Relaxed crystal structures

Ge2Bi5 (R-3m), relaxed in r2SCAN+rVV10:
{"group": "R-3m", "cell": {"a": 4.303, "c": 38.189}, "sites": [["Ge", "6c", 0, 0, 0.1517], ["Bi", "3a", 0, 0, 0], ["Bi", "6c", 0, 0, 0.28], ["Bi", "6c", 0, 0, 0.4394]]}

Ge2Bi5 (P-3m1), relaxed in r2SCAN+rVV10:
{"group": "P-3m1", "cell": {"a": 4.306, "c": 29.291}, "sites": [["Bi", "2d", "1/3", "2/3", 0.0295], ["Bi", "2d", "2/3", "1/3", 0.1262], ["Bi", "2c", 0, 0, 0.1847], ["Bi", "2d", "1/3", "2/3", 0.2782], ["Ge", "2d", "2/3", "1/3", 0.3203], ["Ge", "2d", "2/3", "1/3", 0.4038], ["Bi", "2d", "1/3", "2/3", 0.4462]]}

Ge2Bi5 (P1), relaxed in r2SCAN+rVV10:
{"group": "P1", "cell": {"a": 7.92, "b": 7.982, "c": 42.469, "alpha": 92.95, "beta": 88.65, "gamma": 120.31}, "sites": [["Bi", "1a", 0.28, 0.25, 0], ["Bi", "1a", 0.7697, 0.2306, 0.0031], ["Bi", "1a", 0.2801, 0.7384, -0.001], ["Bi", "1a", 0.796, 0.7438, 0.0028], ["Ge", "1a", 0.4278, 0.0759, 0.0334], ["Ge", "1a", 0.9533, 0.0874, 0.0349], ["Ge", "1a", 0.4524, 0.5906, 0.033], ["Ge", "1a", 0.9551, 0.5767, 0.0347], ["Ge", "1a", 0.4402, 0.0957, 0.0907], ["Ge", "1a", 0.954, 0.1027, 0.0923], ["Ge", "1a", 0.4477, 0.5997, 0.0902], ["Ge", "1a", 0.9545, 0.5992, 0.0921], ["Ge", "1a", 0.1198, 0.4397, 0.1128], ["Ge", "1a", 0.6144, 0.437, 0.1083], ["Ge", "1a", 0.112, 0.9359, 0.113], ["Ge", "1a", 0.6142, 0.9384, 0.1085], ["Ge", "1a", 0.1212, 0.457, 0.1713], ["Ge", "1a", 0.6152, 0.4532, 0.1657], ["Ge", "1a", 0.1134, 0.9531, 0.1715], ["Ge", "1a", 0.6151, 0.955, 0.1658], ["Ge", "1a", 0.2921, 0.2955, 0.1895], ["Ge", "1a", 0.7766, 0.2907, 0.1864], ["Ge", "1a", 0.2917, 0.7995, 0.1895], ["Ge", "1a", 0.7691, 0.787, 0.1875], ["Bi", "1a", 0.3681, 0.864, 0.2534], ["Bi", "1a", 0.6872, 0.7649, 0.2519], ["Bi", "1a", 0.3736, 0.345, 0.2534], ["Bi", "1a", 0.7138, 0.2735, 0.2507], ["Bi", "1a", -0.055, -0.1183, 0.3266], ["Bi", "1a", 0.269, 0.551, 0.3268], ["Bi", "1a", 0.5983, 0.2093, 0.33], ["Bi", "1a", 0.2657, -0.1153, 0.3667], ["Bi", "1a", -0.0573, 0.2227, 0.3646], ["Bi", "1a", 0.6058, 0.5647, 0.3642], ["Bi", "1a", 0.6059, -0.0981, 0.4214], ["Bi", "1a", -0.0622, 0.5681, 0.4215], ["Bi", "1a", 0.2715, 0.2364, 0.4215], ["Bi", "1a", -0.0603, -0.0878, 0.4588], ["Bi", "1a", 0.2723, 0.5794, 0.4588], ["Bi", "1a", 0.6047, 0.2446, 0.4587], ["Bi", "1a", 0.2733, -0.0755, 0.5145], ["Bi", "1a", -0.0602, 0.2578, 0.5145], ["Bi", "1a", 0.6065, 0.5906, 0.5145], ["Bi", "1a", 0.6072, -0.0659, 0.5517], ["Bi", "1a", -0.0597, 0.6007, 0.5518], ["Bi", "1a", 0.2736, 0.2675, 0.5518], ["Bi", "1a", -0.0586, -0.0534, 0.6074], ["Bi", "1a", 0.2747, 0.6133, 0.6074], ["Bi", "1a", 0.608, 0.2798, 0.6074], ["Bi", "1a", 0.2751, -0.0437, 0.6447], ["Bi", "1a", -0.0581, 0.2898, 0.6447], ["Bi", "1a", 0.6085, 0.6231, 0.6447], ["Bi", "1a", 0.6098, -0.0307, 0.7003], ["Bi", "1a", -0.0576, 0.6356, 0.7003], ["Bi", "1a", 0.2762, 0.302, 0.7003], ["Bi", "1a", -0.0567, -0.0212, 0.7376], ["Bi", "1a", 0.2766, 0.6453, 0.7375], ["Bi", "1a", 0.61, 0.312, 0.7377], ["Bi", "1a", 0.2775, -0.0102, 0.7935], ["Bi", "1a", -0.0542, 0.3264, 0.7934], ["Bi", "1a", 0.6092, 0.658, 0.7935], ["Bi", "1a", 0.6134, 0.0032, 0.8307], ["Bi", "1a", -0.0574, 0.6677, 0.8307], ["Bi", "1a", 0.278, 0.3324, 0.8307], ["Bi", "1a", -0.0549, 0.0139, 0.8889], ["Bi", "1a", 0.2789, 0.6806, 0.8844], ["Bi", "1a", 0.6125, 0.3479, 0.8886], ["Bi", "1a", 0.2801, 0.0131, 0.9246], ["Bi", "1a", -0.0419, 0.369, 0.9245], ["Bi", "1a", 0.6, 0.6891, 0.9246]]}

Ge2Bi5 (P-1), relaxed in r2SCAN+rVV10:
{"group": "P-1", "cell": {"a": 6.723, "b": 6.624, "c": 40.548, "alpha": 89.94, "beta": 88.61, "gamma": 87.37}, "sites": [["Ge", "2i", 0.4106, 0.0658, 0.0244], ["Ge", "2i", 0.4165, 0.4345, 0.0246], ["Ge", "2i", 0.0778, 0.5658, 0.0245], ["Ge", "2i", 0.0801, 0.9346, 0.0246], ["Ge", "2i", 0.903, 0.0656, 0.0734], ["Ge", "2i", 0.9123, 0.435, 0.0734], ["Ge", "2i", 0.5723, 0.5678, 0.0733], ["Ge", "2i", 0.5684, 0.9383, 0.0737], ["Bi", "2i", 0.4367, 1.0203, 0.1379], ["Bi", "2i", 0.4663, 0.4751, 0.1378], ["Bi", "2i", 0.0155, 0.524, 0.1381], ["Bi", "2i", -0.0204, 0.9812, 0.1388], ["Bi", "2i", 0.0599, 0.017, 0.2238], ["Bi", "2i", 0.5559, 0.5159, 0.2231], ["Bi", "2i", 0.5147, 0.9766, 0.2229], ["Bi", "2i", 1.0092, 0.4769, 0.223], ["Bi", "2i", 1.0031, 0.9791, 0.3007], ["Bi", "2i", 0.503, 0.4797, 0.3], ["Bi", "2i", 0.5456, 0.0157, 0.3002], ["Bi", "2i", 0.046, 0.5151, 0.3004], ["Bi", "2i", 0.0389, 0.0181, 0.3815], ["Bi", "2i", 0.5385, 0.5175, 0.3813], ["Bi", "2i", 0.4928, 0.9789, 0.3811], ["Bi", "2i", 0.9921, 0.4795, 0.3811], ["Bi", "2i", 0.9825, 0.9806, 0.4601], ["Bi", "2i", 0.4827, 0.481, 0.4598], ["Bi", "2i", 0.5273, 0.0184, 0.4601], ["Bi", "2i", 0.0277, 0.5178, 0.4601]]}

Ge2Bi5 (Pmna), relaxed in r2SCAN+rVV10:
{"group": "Pmna", "cell": {"a": 4.265, "b": 80.844, "c": 5.317}, "sites": [["Ge", "4h", 0, 0.0125, 0.129], ["Ge", "4h", 0, 0.0375, 0.8705], ["Ge", "4h", 0, 0.0624, 0.1312], ["Ge", "4h", 0, 0.0872, 0.8722], ["Bi", "4h", 0, 0.1194, 0.0511], ["Bi", "4h", 0, 0.163, 0.9479], ["Bi", "4h", 0, 0.2013, 0.0476], ["Bi", "4h", 0, 0.242, 0.9485], ["Bi", "4h", 0, 0.2814, 0.0496], ["Bi", "4h", 0, 0.3212, 0.9498], ["Bi", "4h", 0, 0.3609, 0.0504], ["Bi", "4h", 0, 0.4007, 0.95], ["Bi", "4h", 0, 0.4403, 0.0504], ["Bi", "4h", 0, 0.4802, 0.9498]]}

Ge2Bi5 (Imma), relaxed in r2SCAN+rVV10:
{"group": "Imma", "cell": {"a": 4.266, "b": 201.852, "c": 5.313}, "sites": [["Ge", "8h", 0, 0.005, 0.129], ["Ge", "8h", 0, 0.015, 0.871], ["Ge", "8h", 0, 0.025, 0.1295], ["Ge", "8h", 0, 0.035, 0.8688], ["Ge", "8h", 0, 0.0449, 0.1278], ["Bi", "4e", 0, 0.25, 0.9499], ["Bi", "8h", 0, 0.0579, 0.9489], ["Bi", "8h", 0, 0.0753, 0.052], ["Bi", "8h", 0, 0.0906, 0.9524], ["Bi", "8h", 0, 0.1069, 0.0514], ["Bi", "8h", 0, 0.1227, 0.9504], ["Bi", "8h", 0, 0.1387, 0.0502], ["Bi", "8h", 0, 0.1545, 0.9497], ["Bi", "8h", 0, 0.1705, 0.05], ["Bi", "8h", 0, 0.1863, 0.9497], ["Bi", "8h", 0, 0.2023, 0.0502], ["Bi", "8h", 0, 0.2182, 0.9499], ["Bi", "8h", 0, 0.2341, 0.0503]]}

Ge2Bi5 (P3), relaxed in r2SCAN+rVV10:
{"group": "P3", "cell": {"a": 7.873, "c": 47.071}, "sites": [["Ge", "1c", "2/3", "1/3", 0.0087], ["Ge", "3d", 0.1617, 0.3272, 0.0138], ["Ge", "1c", "2/3", "1/3", 0.0604], ["Ge", "3d", 0.1612, 0.3284, 0.0658], ["Ge", "3d", 0.5, 0.493, 0.0811], ["Bi", "1a", 0, 0, 0.098], ["Bi", "3d", 0.5177, 0.4421, 0.1389], ["Ge", "1b", "1/3", "2/3", 0.9986], ["Ge", "3d", 0.3269, 0.165, 0.9935], ["Ge", "1b", "1/3", "2/3", 0.9469], ["Ge", "3d", 0.3271, 0.1649, 0.9414], ["Ge", "3d", 0.498, 0.5047, 0.9265], ["Bi", "1a", 0, 0, 0.9089], ["Bi", "3d", 0.463, 0.5375, 0.8687], ["Bi", "1a", 0, 0, 0.1814], ["Bi", "1b", "1/3", "2/3", 0.1853], ["Bi", "3d", 0.3304, 0.0069, 0.2158], ["Bi", "3d", 0.6664, -0.0168, 0.2632], ["Bi", "1a", 0, 0, 0.2992], ["Bi", "1b", "1/3", "2/3", 0.2992], ["Bi", "1c", "2/3", "1/3", 0.2965], ["Bi", "3d", 0.3396, 0.0064, 0.3473], ["Bi", "3d", 0.6666, -0.0039, 0.3818], ["Bi", "1a", 0, 0, 0.4321], ["Bi", "1b", "1/3", "2/3", 0.4321], ["Bi", "1c", "2/3", "1/3", 0.4317], ["Bi", "3d", 0.3344, 0.001, 0.4662], ["Bi", "3d", 0.6666, 0, 0.5167], ["Bi", "1a", 0, 0, 0.5508], ["Bi", "1b", "1/3", "2/3", 0.5508], ["Bi", "1c", "2/3", "1/3", 0.5509], ["Bi", "3d", 0.3332, 0.0002, 0.6016], ["Bi", "3d", 0.6661, -0.0003, 0.6356], ["Bi", "1a", 0, 0, 0.6865], ["Bi", "1b", "1/3", "2/3", 0.6866], ["Bi", "1c", "2/3", "1/3", 0.6867], ["Bi", "3d", 0.3328, -0.0003, 0.7206], ["Bi", "3d", 0.6831, 0.0126, 0.7725], ["Bi", "1a", 0, 0, 0.8091], ["Bi", "1b", "1/3", "2/3", 0.802], ["Bi", "1c", "2/3", "1/3", 0.808]]}

Ge2Bi5 (P21/m), relaxed in r2SCAN+rVV10:
{"group": "P2_1/m", "cell": {"a": 7.904, "b": 4.318, "c": 53.463, "beta": 94.29}, "sites": [["Ge", "2e", 0.0057, 0.25, 0.0123], ["Ge", "2e", 0.507, 0.25, 0.0124], ["Ge", "2e", 0.2693, 0.25, 0.0388], ["Ge", "2e", 0.7707, 0.25, 0.0399], ["Ge", "2e", 0.2811, 0.75, 0.0628], ["Ge", "2e", 0.7838, 0.75, 0.0652], ["Ge", "2e", 0.0542, 0.75, 0.0911], ["Ge", "2e", 0.5382, 0.75, 0.0906], ["Bi", "2e", 0.1172, 0.25, 0.1229], ["Bi", "2e", 0.5119, 0.25, 0.1225], ["Bi", "2e", 0.3447, 0.75, 0.1747], ["Bi", "2e", 0.8378, 0.25, 0.1738], ["Bi", "2e", 0.5288, 0.25, 0.2059], ["Bi", "2e", 1.0276, 0.75, 0.2046], ["Bi", "2e", 0.7323, 0.75, 0.2524], ["Bi", "2e", 0.2297, 0.25, 0.2521], ["Bi", "2e", 0.9183, 0.25, 0.2833], ["Bi", "2e", 0.4174, 0.75, 0.2829], ["Bi", "2e", 0.1232, 0.75, 0.3299], ["Bi", "2e", 0.6222, 0.25, 0.3298], ["Bi", "2e", 0.3097, 0.25, 0.3607], ["Bi", "2e", 0.8094, 0.75, 0.3606], ["Bi", "2e", 0.515, 0.75, 0.4072], ["Bi", "2e", 0.0147, 0.25, 0.4072], ["Bi", "2e", 0.7017, 0.25, 0.4381], ["Bi", "2e", 0.2017, 0.75, 0.438], ["Bi", "2e", 0.9066, 0.75, 0.4846], ["Bi", "2e", 0.4066, 0.25, 0.4846]]}

Ge2Bi5 (P2/m), relaxed in r2SCAN+rVV10:
{"group": "P2/m", "cell": {"a": 7.917, "b": 4.263, "c": 66.252, "beta": 88.44}, "sites": [["Ge", "2m", 0.8696, 0, 0.0104], ["Ge", "2m", 0.3756, 0, 0.0112], ["Ge", "2n", 0.8645, 0.5, 0.0306], ["Ge", "2n", 0.3717, 0.5, 0.0313], ["Ge", "2n", 0.1117, 0.5, 0.0518], ["Ge", "2n", 0.6148, 0.5, 0.0535], ["Ge", "2m", 0.1071, 0, 0.0715], ["Ge", "2m", 0.6097, 0, 0.074], ["Ge", "2m", 0.8628, 0, 0.0946], ["Ge", "2m", 0.3447, 0, 0.094], ["Bi", "2n", 0.904, 0.5, 0.1204], ["Bi", "2n", 0.298, 0.5, 0.1199], ["Bi", "2m", 0.0979, 0, 0.1625], ["Bi", "2n", 0.591, 0.5, 0.1616], ["Bi", "2n", 0.2612, 0.5, 0.1877], ["Bi", "2m", 0.7603, 0, 0.1866], ["Bi", "2m", 0.4411, 0, 0.2255], ["Bi", "2n", 0.9382, 0.5, 0.2253], ["Bi", "2n", 0.6052, 0.5, 0.2507], ["Bi", "2m", 0.1047, 0, 0.2503], ["Bi", "2m", 0.7894, 0, 0.2882], ["Bi", "2n", 0.2883, 0.5, 0.2882], ["Bi", "2n", 0.9532, 0.5, 0.3136], ["Bi", "2m", 0.4531, 0, 0.3135], ["Bi", "2m", 0.1395, 0, 0.3504], ["Bi", "2n", 0.6393, 0.5, 0.3503], ["Bi", "2n", 0.3033, 0.5, 0.3762], ["Bi", "2m", 0.8032, 0, 0.3762], ["Bi", "2m", 0.4876, 0, 0.4113], ["Bi", "2n", 0.9876, 0.5, 0.4113], ["Bi", "2n", 0.6526, 0.5, 0.4383], ["Bi", "2m", 0.1525, 0, 0.4383], ["Bi", "2m", 0.8304, 0, 0.4707], ["Bi", "2n", 0.3304, 0.5, 0.4707], ["Bi", "1f", 0, 0.5, 0.5], ["Bi", "1g", 0.5, 0, 0.5]]}

Ge2Bi5 (C2/m), relaxed in r2SCAN+rVV10:
{"group": "C2/m", "cell": {"a": 15.456, "b": 4.275, "c": 13.02, "beta": 90.39}, "sites": [["Ge", "4i", -0.0003, 0, 0.1008], ["Ge", "4i", 0.5781, 0, 0.16], ["Bi", "4i", 0.5439, 0, 0.3829], ["Bi", "4i", 0.1643, 0, 0.4682], ["Bi", "4i", 0.6824, 0, 0.9803], ["Bi", "4i", 0.1163, 0, 0.7197], ["Bi", "4i", 0.754, 0, 0.75]]}

Ge2Bi5 (C2/m), relaxed in r2SCAN+rVV10:
{"group": "C2/m", "cell": {"a": 22.263, "b": 4.272, "c": 10.4, "beta": 104.75}, "sites": [["Ge", "4i", 0.0569, 0, 0.0397], ["Ge", "4i", 0.5837, 0, 0.9405], ["Bi", "4i", 0.5122, 0, 0.6776], ["Bi", "4i", 0.9166, 0, 0.6869], ["Bi", "4i", 0.6987, 0, 0.8851], ["Bi", "4i", 0.15, 0, 0.6783], ["Bi", "4i", 0.2731, 0, 0.6037]]}

Ge2Bi5 (Pmmn), relaxed in r2SCAN+rVV10:
{"group": "Pmmn", "origin": 2, "cell": {"a": 6.682, "b": 4.326, "c": 61.372}, "sites": [["Ge", "4f", 0.0621, 0.25, 0.0085], ["Ge", "4f", 0.9375, 0.25, 0.0462], ["Ge", "4f", 0.0639, 0.75, 0.063], ["Ge", "4f", 0.934, 0.75, 0.1002], ["Bi", "4f", 0.0234, 0.25, 0.1269], ["Bi", "4f", 0.9737, 0.75, 0.1724], ["Bi", "4f", 0.0222, 0.25, 0.2079], ["Bi", "4f", 0.9721, 0.75, 0.2498], ["Bi", "4f", 0.0231, 0.25, 0.2867], ["Bi", "4f", 0.972, 0.75, 0.3263], ["Bi", "4f", 0.0239, 0.25, 0.3648], ["Bi", "4f", 0.9728, 0.75, 0.4029], ["Bi", "4f", 0.0249, 0.25, 0.4426], ["Bi", "4f", 0.974, 0.75, 0.4799]]}
